Relaxed structures: amorphous B50C50 at 2.099 g/cm³

A learned potential made each cell by melting and quenching, and DFT then relaxed it at 0 K.

A cell of the glass, at a fixed density (B50C50), relaxed in r2SCAN+rVV10:
100
Lattice="9.6645 0 0 0 9.6645 0 0 0 9.6645" pbc="T T T"
C 1.287 3.85 0.117
B 6.719 4.254 0.07
B 2.128 5.199 0.104
C 6.118 1.893 0.246
C 1.468 6.619 0.165
B 3.261 1.808 0.326
C 3.453 0.33 0.389
B 5.12 0.769 0.39
B 9.416 3.631 0.464
C 7.511 9.361 0.886
B 7.415 1.302 0.974
B 5.939 9.036 0.969
C 6.087 5.195 1.096
B 4.539 5.405 1.146
C 4.835 7.997 1.188
C 8.768 7.1 1.344
B 0.71 7.016 1.477
B 2.006 3.542 1.621
B 4.25 9.455 1.641
C 3.133 2.564 1.664
C 9.266 2.974 1.88
B 8.274 8.493 1.955
C 8.41 1.875 2.053
C 6.88 5.533 2.175
B 8.34 5.939 2.345
B 4.534 7.087 2.285
C 0.792 3.114 2.767
C 3.847 5.8 2.763
C 4.567 0.686 2.884
B 3.978 2.145 2.913
C 1.553 4.401 2.962
C 1.226 7.201 2.975
B 8.724 0.995 3.347
B 3.136 4.467 3.321
B 0.69 5.674 3.308
C 8.75 9.026 3.319
C 6.401 5.952 3.462
C 5.066 6.509 3.568
B 2.585 6.743 3.597
B 0.52 8.399 3.71
C 8.914 5.459 3.784
B 0.941 2.105 3.912
C 4.078 3.389 4.04
B 4.97 9.532 3.982
B 6.657 4.591 4.3
C 8.151 4.408 4.545
B 7.646 6.237 4.512
C 2.15 1.535 4.59
C 9.154 1.756 4.652
C 5.37 3.819 4.845
B 4.448 7.266 4.769
B 8.738 8.483 4.844
B 3.46 2.236 4.903
C 3.043 6.864 5.056
C 5.096 8.686 5.162
C 0.626 8.919 5.235
B 8.312 2.997 5.26
C 7.737 7.501 5.575
B 1.685 0.598 5.666
B 9.374 0.581 5.658
B 6.496 8.488 5.844
B 5.744 2.792 6.015
B 5.265 4.723 6.024
C 4.472 1.793 6.119
B 5.017 0.306 6.202
C 2.398 7.134 6.31
B 1.19 8.096 6.433
C 7.243 2.605 6.517
B 7.367 1.079 6.814
B 7.687 6.812 7.003
C 6.313 9.659 6.975
C 8.821 0.595 7.053
C 2.083 0.953 7.138
C 5.251 5.477 7.231
B 3.4 1.802 7.274
C 6.183 6.534 7.574
C 2.86 6.739 7.593
C 9.265 1.802 7.849
B 8.165 2.847 7.871
C 0.837 8.418 7.929
B 1.056 1.905 7.974
B 2.183 9.34 7.983
B 3.946 5.757 8.097
C 8.793 6.473 8.141
B 9.126 9.222 8.146
B 6.58 8.808 8.232
C 5.66 7.534 8.37
C 3.251 2.698 8.567
B 8.535 5.151 8.601
B 0.58 6.984 8.552
C 1.837 2.929 8.799
B 2.339 7.54 8.882
C 3.309 8.941 8.989
C 8.169 3.895 9.14
C 7.906 8.751 9.116
B 4.264 3.627 9.25
B 4.486 7.954 9.277
C 5.71 3.162 9.533
C 3.68 5.081 9.549
B 8.331 7.304 9.511

A cell of the glass, at a fixed density (B50C50), relaxed in r2SCAN+rVV10:
100
Lattice="9.6645 0 0 0 9.6645 0 0 0 9.6645" pbc="T T T"
B 5.85 6.48 0.063
C 1.857 1.978 0.207
B 8.447 7.16 0.165
B 1.338 8.112 0.232
B 4.554 2.226 0.254
C 0.813 2.927 0.395
B 4.705 9.25 0.368
C 4.087 6.146 0.497
C 9.55 8.061 0.812
B 4.157 4.625 0.948
B 8.352 5.116 0.978
C 7.172 6.355 1.061
B 6.919 8.019 1.051
C 2.504 1.433 1.355
C 2.239 8.565 1.382
B 3.997 1.213 1.462
C 4.281 7.104 1.528
C 3.722 8.453 1.494
B 0.689 3.588 1.862
B 0.975 7.435 1.93
C 4.568 9.577 2.021
C 9.465 4.87 2.11
C 9.52 8.731 2.142
C 3.91 4.296 2.407
C 7.074 8.887 2.365
B 1.312 9.145 2.473
B 0.931 5.914 2.603
B 6.681 6.086 2.612
C 5.11 6.776 2.657
B 1.96 1.593 2.767
C 5.769 9.443 2.944
C 8.335 9.014 2.968
C 1.486 2.996 3.069
B 4.577 5.359 3.24
B 3.124 3.319 3.269
B 5.616 7.912 3.549
B 8.755 4.844 3.588
C 1.909 0.345 3.676
C 7.368 5.409 3.799
C 1.763 5.79 3.906
B 5.862 0.796 4.197
B 2.651 8.952 4.271
B 0.814 3.101 4.457
B 3.12 6.342 4.461
B 8.393 9.501 4.462
C 3.727 2.76 4.638
C 4.401 5.479 4.824
B 1.044 0.618 4.949
C 4.921 1.846 4.908
C 9.6 4.336 4.864
C 1.029 5.37 5.01
C 5.87 7.675 5.014
C 3.186 7.824 5.049
C 7.144 0.457 5.094
B 6.858 5.379 5.249
B 4.241 4.099 5.425
C 9.635 9.342 5.433
C 1.145 2.013 5.54
C 5.565 6.22 5.577
B 6.771 8.653 5.705
B 2.716 2.24 5.786
B 4.565 8.03 5.78
C 2.392 7.307 6.242
B 5.302 2.253 6.343
B 8.994 4.177 6.299
B 1.361 6.151 6.317
B 7.069 0.624 6.643
C 7.543 4.58 6.57
C 9.607 8.61 6.581
C 4.83 3.664 6.793
B 1.188 2.625 6.941
B 6.468 3.414 7.102
B 5.321 6.478 7.106
B 1.184 7.814 7.063
C 7.031 8.838 7.242
C 2.676 2.325 7.316
C 6.44 1.808 7.376
C 4.555 7.904 7.35
B 8.385 8.133 7.367
C 0.336 3.791 7.459
B 3.042 7.589 7.597
B 7.619 5.821 7.726
C 1.219 4.978 7.832
B 3.497 3.622 8.033
B 0.562 6.413 7.97
B 5.825 8.384 8.118
B 5.333 4.277 8.226
C 2.576 4.884 8.232
C 8.65 6.84 8.247
B 5.396 1.358 8.316
C 6.041 5.785 8.322
B 7.072 4.387 8.387
B 2.8 1.601 8.631
C 1.818 7.365 8.637
C 4.236 0.839 9.046
B 9.513 3.555 8.983
B 2.952 6.154 9.03
C 4.544 3.638 9.439
C 8.191 4.196 9.425
C 5.904 8.327 9.633

A cell of the glass, at a fixed density (B50C50), relaxed in r2SCAN+rVV10:
100
Lattice="9.6645 0 0 0 9.6645 0 0 0 9.6645" pbc="T T T"
B 4.245 8.201 0.149
C 8.474 2.196 0.282
C 3.619 9.521 0.293
B 2.224 6.532 0.491
C 0.194 2.465 0.625
C 3.542 5.594 0.816
B 5.87 2.257 0.936
C 9.207 6.664 0.879
C 3.043 4.146 0.994
C 7.37 2.641 1.084
C 6.846 7.2 1.449
C 1.031 9.227 1.415
B 2.586 9.5 1.462
B 0.913 6.58 1.567
C 0.487 3.28 1.727
C 8.169 6.995 1.832
B 4.219 8.212 1.924
B 3.625 6.578 1.96
B 1.898 3.814 2.085
C 4.872 2.431 2.166
C 7.736 3.458 2.166
B 3.655 3.35 2.273
C 9.065 3.779 2.489
B 5.772 7.66 2.48
B 0.397 0.121 2.691
B 1.449 8.368 2.74
C 3.259 9.192 2.839
B 5.284 3.78 3.105
C 0.765 6.987 3.101
C 6.79 3.894 3.201
B 5.189 1.463 3.295
B 8.858 7.199 3.257
B 8.604 0.416 3.447
C 3.26 6.234 3.425
C 2.559 3.767 3.474
B 2.025 9.651 3.711
B 9 4.322 3.942
B 3.904 4.635 3.874
C 5.91 8.597 3.916
B 4.599 9.639 3.934
B 6.382 2.495 4.028
C 5.752 6.948 3.99
B 1.824 6.482 4.095
B 7.492 8.856 4.084
C 7.514 4.775 4.246
B 7.161 6.271 4.225
B 7.524 1.245 4.256
B 4.406 6.318 4.428
C 8.163 7.442 4.731
B 1.804 3.563 4.821
C 2.41 0.523 5.04
C 0.312 3.886 5.005
C 3.802 0.467 5.236
B 6.526 7.727 5.192
B 5.517 2.911 5.371
C 4.311 5.138 5.487
B 6.977 2.086 5.639
C 1.762 6.336 5.632
B 7.014 4.203 5.674
B 1.131 4.871 5.987
B 3.299 6.491 6.028
B 9.327 2.962 6.078
C 5.476 4.345 6.091
B 8.804 6.998 6.183
B 1.574 0.798 6.278
C 2.276 3.729 6.361
C 4.244 1.023 6.495
C 7.877 3.19 6.488
C 0.552 6.487 6.595
B 5.513 1.762 6.702
C 6.328 7.483 6.713
C 0.434 1.779 6.76
B 3.417 4.604 6.78
C 3.79 7.579 6.971
B 1.889 2.52 7.206
C 7.588 7.094 7.252
B 3.056 1.075 7.546
C 5.123 7.507 7.475
C 1.856 9.54 7.507
B 5.207 3.856 7.554
B 7.357 2.483 7.761
B 2.606 8.197 7.77
C 9.574 1.198 8.001
C 5.839 2.508 8.087
B 0.614 6.711 8.159
C 4.004 4.538 8.258
C 0.788 0.168 8.492
C 8.392 1.736 8.614
C 7.719 6.844 8.639
C 2.554 2.191 8.727
C 5.101 7.214 8.957
C 1.798 7.474 8.965
C 9.025 6.628 9.141
B 3.895 1.203 9.212
B 3.216 3.555 9.229
B 4.317 5.789 9.175
B 1.178 1.809 9.297
C 5.24 1.926 9.272
B 6.541 7.04 9.613
B 0.927 8.747 9.609

A cell of the glass, at a fixed density (B50C50), relaxed in r2SCAN+rVV10:
100
Lattice="9.6645 0 0 0 9.6645 0 0 0 9.6645" pbc="T T T"
C 1.007 8.857 0.012
B 9.379 6.615 0.084
C 0.209 1.557 0.232
C 6.05 6.728 0.172
B 3.409 8.157 0.214
B 8.443 4.004 0.34
B 7.52 7.489 0.265
B 5.788 5.132 0.448
C 5.328 9.097 0.6
C 2.243 8.956 0.706
C 5.236 7.723 1.003
C 5.606 2.084 1.19
B 1.206 1.71 1.398
B 5.072 0.666 1.524
C 9.02 7.11 1.571
C 7.996 8.021 1.646
B 2.298 0.485 1.651
B 4.677 3.168 1.802
C 7.699 3.865 1.814
C 4.996 4.674 1.764
B 6.965 2.433 1.897
C 4.454 7.257 2.131
B 2.081 3.1 2.288
B 6.538 4.816 2.349
B 3.99 5.763 2.271
C 3.417 2.437 2.379
C 3.524 0.969 2.487
C 9.051 3.787 2.537
B 0.291 2.475 2.643
C 1.694 4.576 2.609
C 0.31 4.887 2.614
B 9.623 6.395 2.779
B 6.282 0.37 2.946
C 7.41 1.323 2.883
C 2.598 5.646 2.919
B 7.542 8.719 2.979
B 4.639 0.137 3.104
B 5.72 7.15 3.206
B 4.197 8.148 3.38
C 6.383 5.846 3.484
B 8.589 1.012 3.78
B 2.081 6.798 3.831
B 5.813 8.715 3.916
C 0.464 7.034 4.109
C 0.058 2.04 4.18
B 9.119 3.516 4.16
C 8.539 9.079 4.173
C 3.094 7.81 4.443
C 0.158 8.472 4.451
B 6.166 5.521 4.943
B 0.914 1.275 5.202
C 1.052 9.316 5.209
C 8.862 4.562 5.29
B 0.055 6.036 5.314
B 2.626 9.095 5.252
C 6.15 8.951 5.472
B 7.686 9.229 5.645
C 7.475 5.103 5.655
B 3.785 7.208 5.742
C 5.041 6.144 5.941
B 5.267 0.489 6.084
C 3.632 0.254 6.225
B 5.365 7.819 6.277
B 0.363 0.299 6.543
B 2.863 1.561 6.639
C 3.558 3.007 6.7
B 9.32 3.949 6.676
B 3.564 5.664 6.666
C 1.279 1.504 6.765
C 5.998 1.694 6.807
C 0.209 6.524 6.758
C 8.485 0.152 6.865
B 5.129 3.004 6.926
C 2.815 4.205 6.852
C 7.379 5.65 7.025
B 3.867 8.456 6.987
C 2.895 7.052 7.244
B 7.563 1.571 7.301
B 0.698 2.729 7.438
C 1.411 4.088 7.406
B 5.758 5.732 7.397
B 8.442 6.755 7.374
C 8.66 2.852 7.64
B 1.333 7.15 7.577
C 5.604 4.214 7.79
B 0.378 5.189 7.752
B 8.327 4.668 7.923
C 5.293 8.222 7.878
B 8.77 9.264 8.317
C 6.194 1.253 8.367
C 5.371 6.822 8.482
B 3.879 7.34 8.529
C 8.547 7.697 8.625
B 5.743 9.471 8.771
C 0.6 7.654 8.927
C 5.958 3.937 9.086
B 9.087 2.644 9.165
C 9.101 5.132 9.252
C 0.051 0.231 9.423
B 5.954 2.423 9.398

A cell of the glass, at a fixed density (B50C50), relaxed in r2SCAN+rVV10:
100
Lattice="9.6645 0 0 0 9.6645 0 0 0 9.6645" pbc="T T T"
C 3.163 5.659 0.113
C 5.54 1.276 0.186
B 6.048 2.727 0.215
C 0.766 6.773 0.265
B 5.915 8.345 0.651
C 6.367 0.202 0.797
B 1.672 0.863 0.79
C 3.12 0.242 0.891
C 7.39 3.101 0.861
B 2.093 6.44 0.938
B 9.041 6.458 0.94
C 7.638 4.442 1.048
B 7.846 0.556 1.192
C 8.386 2.067 1.191
C 8.848 4.904 1.717
B 8.103 7.767 1.731
C 8.818 9.154 1.656
C 9.582 2.39 1.909
C 6.483 7.759 2.002
C 0.412 9.509 2.132
C 0.856 1.322 2.184
B 0.248 3.892 2.196
B 6.081 9.254 2.246
B 3.64 0.242 2.386
B 2.328 7.195 2.482
B 8.697 6.162 2.719
B 1.551 8.685 2.8
B 6.101 6.661 3.03
C 1.492 4.419 3.063
C 5.048 0.296 3.182
B 2.067 1.485 3.173
B 3.024 4.058 3.255
B 1.248 5.905 3.256
C 4.587 6.246 3.383
C 3.643 7.314 3.375
C 2.532 0.01 3.546
C 4.312 4.879 3.637
C 2.936 2.587 3.742
C 7.39 6.185 3.737
B 0.205 6.904 3.943
B 5.272 1.531 3.994
B 4.171 8.73 4.012
B 1.566 3.317 4.234
B 2.018 7.28 4.189
B 5.186 4.274 4.747
B 7.652 7.498 4.667
C 9.121 7.749 4.893
B 3.697 2.152 4.995
C 5.291 2.637 5.018
B 7.254 5.256 5.001
B 2.526 9.64 5.129
C 8.439 4.438 5.359
C 4.867 8.31 5.441
B 6.428 8.184 5.541
C 0.947 3.001 5.575
C 1.896 8.218 5.551
C 9.43 3.759 5.796
B 0.373 8.452 5.842
C 5.849 5.323 5.88
C 3 1.218 6.034
B 5.518 6.839 6.22
B 5.912 2.261 6.425
B 1.732 2.134 6.582
C 4.226 7.843 6.645
B 6.649 9.496 6.631
B 2.718 8.059 6.866
B 8.227 0.336 7.087
C 9.644 9.404 7.054
C 5.568 0.922 7.176
B 4.018 1.245 7.233
C 6.625 7.78 7.191
C 6.695 3.311 7.267
B 6.111 4.716 7.301
B 9.01 3.712 7.43
C 7.872 2.708 7.685
B 5.218 7.854 7.837
C 9.332 8.138 7.835
B 7.953 7.456 8.045
B 1.108 0.019 8.12
C 1.817 2.258 8.226
C 7.899 1.347 8.271
C 0.191 4.514 8.33
C 2.24 8.539 8.304
B 6.331 1.157 8.485
C 3.361 2.07 8.489
B 1.479 3.782 8.66
B 0.895 7.726 8.724
C 3.853 3.454 8.871
C 5.637 5.146 8.889
B 9.525 5.84 8.953
C 0.915 1.216 9.129
C 5.175 3.757 9.161
C 2.818 4.421 9.173
B 9.037 1.487 9.336
B 4.535 6.232 9.345
C 8.012 6.474 9.274
C 4.751 7.847 9.349
B 3.374 8.684 9.42
B 4.002 1.187 9.658
B 6.978 5.405 9.656

A cell of the glass, at a fixed density (B50C50), relaxed in r2SCAN+rVV10:
100
Lattice="9.6645 0 0 0 9.6645 0 0 0 9.6645" pbc="T T T"
B 0.776 2.816 0.193
C 6.048 2.895 0.183
C 9.649 9.575 0.269
C 9.228 6.968 0.426
B 5.095 4.255 0.451
C 3.611 4.666 0.476
B 8.621 5.606 0.475
C 4.961 5.805 0.509
B 9.111 3.781 0.551
B 3.289 2.042 0.758
B 5.622 8.828 0.788
C 6.779 0.296 0.903
B 5.815 1.544 1.048
C 1.932 2.62 1.251
C 2.646 8.117 1.372
B 2.596 4.14 1.531
B 0.539 6.939 1.599
B 0.226 9.169 1.733
C 4.443 1.928 1.835
B 5.54 3.169 1.806
C 8.989 4.633 1.843
B 5.272 6.463 1.888
C 5.298 8.023 2.097
C 1.393 8.239 2.16
B 0.704 5.345 2.279
B 7.297 0.267 2.432
B 3.733 7.754 2.422
C 1.386 2.058 2.633
C 6.258 4.281 2.6
C 8.824 0.029 2.768
B 7.801 4.673 2.834
C 2.075 4.693 2.913
C 3.809 1.332 3.051
B 9.547 1.418 3.083
C 5.628 5.514 3.078
C 2.451 1.27 3.39
B 1.363 3.421 3.455
B 5.852 8.509 3.474
C 6.334 0.338 3.734
B 1.751 8.079 3.702
C 3.184 7.309 3.841
B 2.503 5.819 3.998
B 4.85 0.836 4.054
B 9.123 8.939 4.115
C 8.136 5.176 4.318
C 5.94 6.067 4.317
C 9.079 2.133 4.39
B 2.078 0.327 4.63
C 0.389 3.185 4.669
C 5.876 7.511 4.672
B 9.528 4.723 4.772
B 9.043 6.536 4.788
C 0.89 8.936 4.783
B 6.861 0.979 5.047
B 4.273 7.512 5.01
C 0.743 5.884 5.088
B 6.895 5.259 5.232
C 8.36 7.939 5.157
C 8.194 1.692 5.355
C 4.362 0.799 5.622
C 2.128 5.516 5.62
C 6.932 7.897 5.716
C 3.15 0.195 5.781
C 0.875 3.32 5.977
B 9.605 8.463 5.975
B 5.603 1.416 6.143
C 1.967 4.164 6.25
B 3.348 6.075 6.521
C 3.961 7.514 6.559
C 6.686 4.79 6.661
C 8.396 2.03 6.829
B 2.979 8.732 6.893
B 5.334 4.079 7.039
C 6.63 8.23 7.046
B 0.157 2.645 7.14
C 2.834 3.756 7.223
C 5.784 2.514 7.279
C 3.95 4.766 7.295
C 7.285 2.788 7.541
C 9.331 8.827 7.475
B 5.138 8.031 7.56
B 7.638 4.52 7.745
B 8.596 0.725 7.804
B 7.81 8.808 7.944
B 2.525 2.476 8.12
C 2.293 8.921 8.291
C 0.963 2.387 8.398
B 0.787 9.254 8.469
B 5.091 2.244 8.658
B 3.561 0.07 8.821
B 3.778 5.413 8.775
C 3.648 1.677 8.907
B 9.632 1.181 9.105
B 7.354 3.3 9.072
C 8.19 4.613 9.094
B 4.216 6.938 9.239
B 9.003 8.236 9.193
C 4.708 8.503 9.153
B 7.949 0.124 9.432
B 2.947 8.175 9.544
